Relaxed surfaces of InNbO4 (P2/c)

Miller indices refer to the conventional cell with roughly a = 4.8 Å, b = 5.8 Å, c = 5.1 Å, beta = 91.2°. A slab's termination, or an adsorbate's site, needn't be the most stable one. Unless it was free, the lattice is the bulk crystal's, which may come from another functional.

A (010) slab (4 In, 4 Nb and 16 O atoms), relaxed in r2SCAN+rVV10:
24
Lattice="4.8491 0 0 -0.0903 5.1388 0 0 0 24.9775" pbc="T T F"
O 3.639 2.868 7.383
O 1.075 4.84 7.383
In 2.402 1.285 7.961
Nb -0.068 3.854 8.478
O 3.773 0.247 9.055
O 1.031 2.322 9.055
O 3.743 2.85 10.173
O 0.97 4.859 10.173
Nb -0.023 1.285 10.676
In 2.357 3.854 11.403
O 3.585 0.496 11.837
O 1.219 2.074 11.837
O 3.54 3.065 13.14
O 1.174 4.643 13.14
In 2.402 1.285 13.574
Nb -0.068 3.854 14.302
O 3.789 0.28 14.805
O 1.015 2.289 14.805
O 3.728 2.817 15.923
O 0.986 4.892 15.923
Nb -0.023 1.285 16.5
In 2.357 3.854 17.016
O 3.684 0.299 17.595
O 1.12 2.271 17.595

A (11-1) slab (8 In, 8 Nb and 32 O atoms), relaxed in r2SCAN+rVV10:
48
Lattice="7.0038 0 0 -3.2947 6.7833 0 0 0 26.1596" pbc="T T F"
O -0.49 4.903 7.452
O 2.192 4.837 7.577
O 4.597 2.808 7.694
O 2.813 0.654 8.288
O 0.53 2.329 8.271
In 2.608 2.861 8.28
Nb 0.982 5.965 8.404
Nb -0.999 3.521 8.579
In 0.817 0.218 8.821
O 5.698 0.289 9.154
O -2.337 5.002 9.468
O 0.492 4.874 9.807
O 2.81 3.057 10.394
O -1.398 2.949 10.519
O 0.979 0.934 10.844
In 5.883 1.018 11.303
Nb 4.265 4.358 11.292
O 3.799 0.504 11.461
O 2.853 5.599 11.598
Nb 2.409 1.734 11.799
In 0.784 5.098 11.865
O -1.342 5.181 12.262
O 0.955 3.132 12.556
O 3.781 3.048 12.723
O 6.103 1.188 13.436
O 1.925 1.104 13.603
O 0.927 5.839 13.897
In -1.198 5.921 14.295
Nb 0.471 2.502 14.361
O 3.736 5.42 14.562
O -0.918 3.733 14.698
In 4.002 3.218 14.856
Nb 2.324 6.661 14.868
O 1.901 3.302 15.315
O 4.278 1.287 15.64
O 0.07 1.179 15.765
O -0.907 6.145 16.352
O 1.922 6.017 16.691
O 4.186 3.947 17.006
In 2.064 4.019 17.339
Nb 3.88 0.716 17.581
Nb -1.397 5.055 17.756
In 0.272 1.375 17.88
O 2.35 1.907 17.889
O 0.067 3.582 17.872
O 5.287 1.428 18.465
O -2.606 6.182 18.582
O 0.076 6.116 18.708

A (010) slab (6 In, 6 Nb and 24 O atoms), relaxed in r2SCAN+rVV10 with the first 16 atoms held:
36
Lattice="4.8491 0 0 -0.0903 5.1388 0 0 0 30.7529" pbc="T T F"
O 3.582 0.503 11.812
O 1.222 2.066 11.812
O 3.537 3.073 13.165
O 1.176 4.636 13.165
In 2.402 1.285 13.541
Nb -0.068 3.854 14.342
O 3.797 0.313 14.79
O 1.007 2.256 14.79
O 3.752 2.883 15.963
O 0.962 4.826 15.963
Nb -0.023 1.285 16.411
In 2.357 3.854 17.212
O 3.582 0.503 17.588
O 1.222 2.066 17.588
O 3.537 3.073 18.941
O 1.176 4.636 18.941
O 3.637 2.871 7.371
O 1.077 4.837 7.371
In 2.402 1.285 7.941
Nb -0.068 3.854 8.467
O 3.777 0.253 9.035
O 1.027 2.316 9.035
O 3.743 2.857 10.165
O 0.971 4.851 10.165
Nb -0.023 1.285 10.649
In 2.357 3.854 11.413
In 2.402 1.285 19.34
Nb -0.068 3.854 20.103
O 3.788 0.288 20.588
O 1.016 2.282 20.588
O 3.732 2.823 21.718
O 0.981 4.885 21.718
Nb -0.023 1.285 22.285
In 2.357 3.854 22.812
O 3.682 0.302 23.382
O 1.122 2.267 23.382
